Relaxed structures: C2/c SrGeO3(10-1) on Pnnm CaBr2(100)

1 cell of SrGeO3(10-1) on 3 of CaBr2(100), with [010] along [010]; the film is strained by −3.4% and −4.6% in the plane and +3.1% along its normal. The learned potential PET-MAD placed the film on the substrate, for up to three pairs of terminations. DFT then relaxed up to 6 Å on each side of the interface, with the rest of the substrate held and the rest of the film rigid, and the same atoms of each slab alone.

The interface (36 Br, 18 Ca, 24 Ge, 72 O and 24 Sr atoms), relaxed in r2SCAN+rVV10:
174
Lattice="0 6.8963 0 -12.9992 0 0 0 0 53.76" pbc="T T F"
Br -8.667 2.898 6.669
Br -4.333 2.898 6.669
Br 0 2.898 6.669
Ca -10.832 3.378 8.382
Ca -6.499 3.378 8.382
Ca -2.166 3.378 8.382
Br -10.834 0.948 9.943
Br -6.501 0.948 9.943
Br -2.168 0.948 9.943
Br -8.666 4.471 10.025
Br -4.333 4.471 10.025
Br 0 4.471 10.025
Ca -8.668 6.867 11.614
Ca -4.335 6.867 11.614
Ca -0.002 6.867 11.614
Br -10.833 5.697 13.107
Br -6.5 5.697 13.107
Br -2.167 5.697 13.107
Br -8.666 2.249 13.435
Br -4.333 2.249 13.435
Br 0 2.249 13.435
Ca -10.833 3.448 14.92
Ca -6.5 3.448 14.92
Ca -2.167 3.448 14.92
Br -8.666 4.648 16.405
Br -4.333 4.648 16.405
Br 0 4.648 16.405
Br -10.833 1.199 16.732
Br -6.5 1.199 16.732
Br -2.167 1.199 16.732
Ca -8.666 0 18.218
Ca -4.333 0 18.218
Ca 0 0 18.218
Br -10.833 5.697 19.703
Br -6.5 5.697 19.703
Br -2.167 5.697 19.703
Br -8.666 2.249 20.03
Br -4.333 2.249 20.03
Br 0 2.249 20.03
Ca -6.5 3.421 21.436
Ca -10.868 3.401 21.601
Ca -2.14 3.572 21.599
Br -12.892 5.139 22.505
Br -8.604 4.741 22.857
Br -4.487 4.747 22.871
Br -2.277 1.234 23.21
Br -11.276 2.065 24.165
Br -6.637 0.978 24.507
Ca -0.199 6.892 24.776
Ca -3.98 6.792 24.998
Br -1.888 4.709 25.477
Ca -8.12 5.4 25.585
Br -10.984 5.744 26.1
O -8.279 3.338 26.503
Br -5.432 4.975 26.558
O -0.859 1.001 26.682
O -3.796 1.206 26.885
Sr -12.353 2.872 27.17
Sr -6.054 2.201 27.376
Ge -2.279 0.871 27.647
Ge -8.938 3.806 28.009
O -8.528 5.576 28.02
O -2.582 6.134 28.298
O -10.521 3.607 28.607
O -0.238 4.39 28.644
O -6.513 0.475 28.843
O -1.996 1.716 29.218
O -8.015 2.94 29.259
Sr -11.344 5.896 29.347
Ge -1.545 5.167 29.368
Ge -7.895 6.547 29.387
Sr -4.749 5.715 29.472
O -12.131 1.492 29.711
O -5.44 3.344 29.969
O -9.265 0.21 30.251
Ge -0.684 1.202 30.38
O -2.725 4.542 30.442
O -0.681 6.305 30.469
Ge -7.026 3.609 30.578
O -7.144 5.403 30.558
Sr -10.146 2.382 30.897
Sr -3.535 2.452 31.127
O -10.902 4.85 31.532
O -4.359 6.888 31.546
O -1.337 1.573 31.936
O -7.879 3.265 32.024
Sr -8.756 5.859 32.608
Sr -2.235 5.853 32.606
Ge -5.245 0.296 32.979
Ge -11.743 4.494 32.981
O -5.159 2.08 33.123
O -11.662 2.71 33.106
O -9.542 1.116 33.285
O -3.059 3.741 33.303
O -0.32 4.787 33.541
O -6.807 6.835 33.538
Ge -10.765 1.717 34.302
Sr -7.514 2.403 34.305
Sr -1.014 2.405 34.305
Ge -4.262 3.088 34.311
O -10.764 5.214 34.304
O -4.261 6.489 34.306
O -1.705 0.019 35.067
O -8.219 4.866 35.074
O -11.968 1.067 35.311
O -5.484 3.69 35.329
O -3.363 2.095 35.505
O -9.87 2.728 35.488
Ge -3.28 0.31 35.63
Ge -9.781 4.511 35.634
Sr -6.27 5.846 35.999
Sr -12.792 5.85 36.005
O -7.137 1.4 36.544
O -0.635 3.452 36.532
O -10.613 4.801 37.104
O -4.109 6.85 37.088
Sr -11.457 2.404 37.629
Sr -4.979 2.411 37.632
Ge -7.965 1.046 38.004
Ge -1.467 3.744 38.002
O -1.382 5.528 38.147
O -7.885 6.159 38.13
O -12.28 0.293 38.327
O -5.765 4.564 38.308
O -9.542 1.339 38.564
O -3.029 3.387 38.561
O -6.987 1.766 39.328
O -0.483 3.041 39.33
Ge -6.987 5.165 39.326
Sr -10.236 5.853 39.329
Sr -3.737 5.851 39.329
Ge -0.485 6.536 39.334
O -4.441 1.417 40.098
O -10.926 3.467 40.091
O -8.19 4.515 40.335
O -1.706 0.242 40.352
O -12.584 5.543 40.529
O -6.092 6.176 40.512
Ge -6.003 1.063 40.657
Ge -12.502 3.758 40.653
Sr -9.014 2.402 41.029
Sr -2.492 2.398 41.023
O -3.391 4.857 41.564
O -9.886 6.831 41.57
O -6.866 1.364 42.102
O -0.356 3.435 42.099
Sr -7.69 5.818 42.684
Sr -1.192 5.878 42.686
Ge -4.167 4.492 43.047
Ge -10.667 0.3 43.05
O -10.576 2.079 43.133
O -4.072 2.715 43.132
O -1.984 1.083 43.377
O -8.49 3.717 43.366
O -12.232 0.009 43.691
O -5.733 4.786 43.687
Sr -6.466 2.314 44.247
Sr -12.967 2.485 44.25
O -3.122 5.184 44.312
O -9.622 6.507 44.315
Ge -3.188 1.753 44.388
Ge -9.688 3.047 44.382
O -4.511 1.128 45.245
O -11.011 3.675 45.24
O -0.633 4.865 45.301
O -7.135 6.83 45.296
O -8.684 2.087 45.486
O -2.186 2.716 45.492
Ge -8.736 0.314 45.771
Ge -2.237 4.49 45.773
Sr -5.073 5.906 45.946
Sr -11.57 5.789 45.952
O -3.164 5.005 47.078
O -9.66 6.701 47.08

The strained slab of C2/c SrGeO3(10-1) alone (24 Ge, 72 O and 24 Sr atoms), relaxed in r2SCAN+rVV10:
120
Lattice="0 6.8963 0 -12.9992 0 0 0 0 33.6" pbc="T T F"
O -1.512 1.476 6.536
O -8.006 3.361 6.535
Sr -6.122 2.375 7.644
Sr -12.623 2.461 7.641
Ge -2.473 1.008 7.834
Ge -8.971 3.828 7.832
O -9.025 5.598 8.143
O -2.524 6.133 8.146
O -4.087 1.389 8.267
O -10.585 3.444 8.26
O -6.729 0.328 8.466
O -0.229 4.507 8.465
O -1.638 1.734 9.307
O -8.137 3.103 9.308
Ge -1.549 5.188 9.283
Ge -8.05 6.542 9.283
Sr -11.274 5.774 9.364
Sr -4.774 5.956 9.367
O -12.004 1.364 9.915
O -5.503 3.472 9.918
O -9.267 0.269 10.312
O -2.762 4.561 10.315
O -7.152 5.544 10.5
O -0.649 6.189 10.499
Ge -0.571 1.074 10.565
Ge -7.07 3.764 10.567
Sr -10.048 2.393 10.939
Sr -3.552 2.439 10.944
O -4.375 0.005 11.517
O -10.885 4.824 11.518
O -1.356 1.438 12.048
O -7.851 3.395 12.051
Sr -8.754 5.867 12.594
Sr -2.233 5.861 12.592
Ge -5.242 0.304 12.965
Ge -11.74 4.502 12.967
O -5.157 2.088 13.109
O -11.66 2.719 13.092
O -9.54 1.124 13.271
O -3.056 3.749 13.29
O -0.318 4.795 13.527
O -6.805 6.843 13.524
Ge -10.762 1.725 14.288
Sr -7.512 2.411 14.291
Sr -1.012 2.413 14.291
Ge -4.26 3.096 14.297
O -10.762 5.223 14.29
O -4.258 6.497 14.292
O -1.702 0.027 15.053
O -8.216 4.874 15.06
O -11.966 1.075 15.297
O -5.481 3.698 15.315
O -3.36 2.103 15.491
O -9.868 2.736 15.474
Ge -3.278 0.318 15.616
Ge -9.778 4.519 15.62
Sr -12.789 5.858 15.991
Sr -6.267 5.854 15.985
O -7.134 1.408 16.53
O -0.633 3.461 16.518
O -10.611 4.809 17.09
O -4.106 6.858 17.074
Sr -11.454 2.413 17.615
Sr -4.976 2.419 17.617
Ge -7.963 1.054 17.99
Ge -1.465 3.752 17.988
O -1.379 5.536 18.133
O -7.882 6.167 18.116
O -12.278 0.301 18.313
O -5.762 4.572 18.294
O -3.027 3.395 18.547
O -9.539 1.347 18.55
O -6.984 1.774 19.314
O -0.48 3.049 19.316
Ge -6.984 5.173 19.312
Sr -10.234 5.861 19.315
Sr -3.734 5.859 19.315
Ge -0.482 6.544 19.32
O -4.438 1.426 20.084
O -10.924 3.475 20.077
O -1.704 0.25 20.338
O -8.188 4.523 20.321
O -12.582 5.551 20.515
O -6.09 6.184 20.498
Ge -6.001 1.071 20.643
Ge -12.5 3.766 20.639
Sr -9.012 2.41 21.015
Sr -2.49 2.406 21.009
O -3.388 4.865 21.55
O -9.884 6.839 21.556
O -6.863 1.372 22.088
O -0.353 3.443 22.085
Sr -7.687 5.826 22.67
Sr -1.19 5.886 22.672
Ge -10.665 0.308 23.036
Ge -4.165 4.501 23.033
O -10.573 2.087 23.119
O -4.07 2.723 23.118
O -1.982 1.091 23.363
O -8.487 3.725 23.352
O -12.23 0.017 23.677
O -5.73 4.794 23.673
Sr -6.464 2.323 24.233
Sr -12.965 2.493 24.236
O -3.119 5.193 24.298
O -9.619 6.515 24.302
Ge -3.185 1.761 24.374
Ge -9.686 3.055 24.368
O -4.508 1.136 25.231
O -11.008 3.683 25.226
O -0.631 4.873 25.288
O -7.133 6.838 25.282
O -8.682 2.095 25.473
O -2.183 2.724 25.478
Ge -8.734 0.323 25.757
Ge -2.235 4.498 25.759
Sr -11.568 5.797 25.938
Sr -5.071 5.914 25.932
O -3.161 5.013 27.064
O -9.658 6.709 27.066
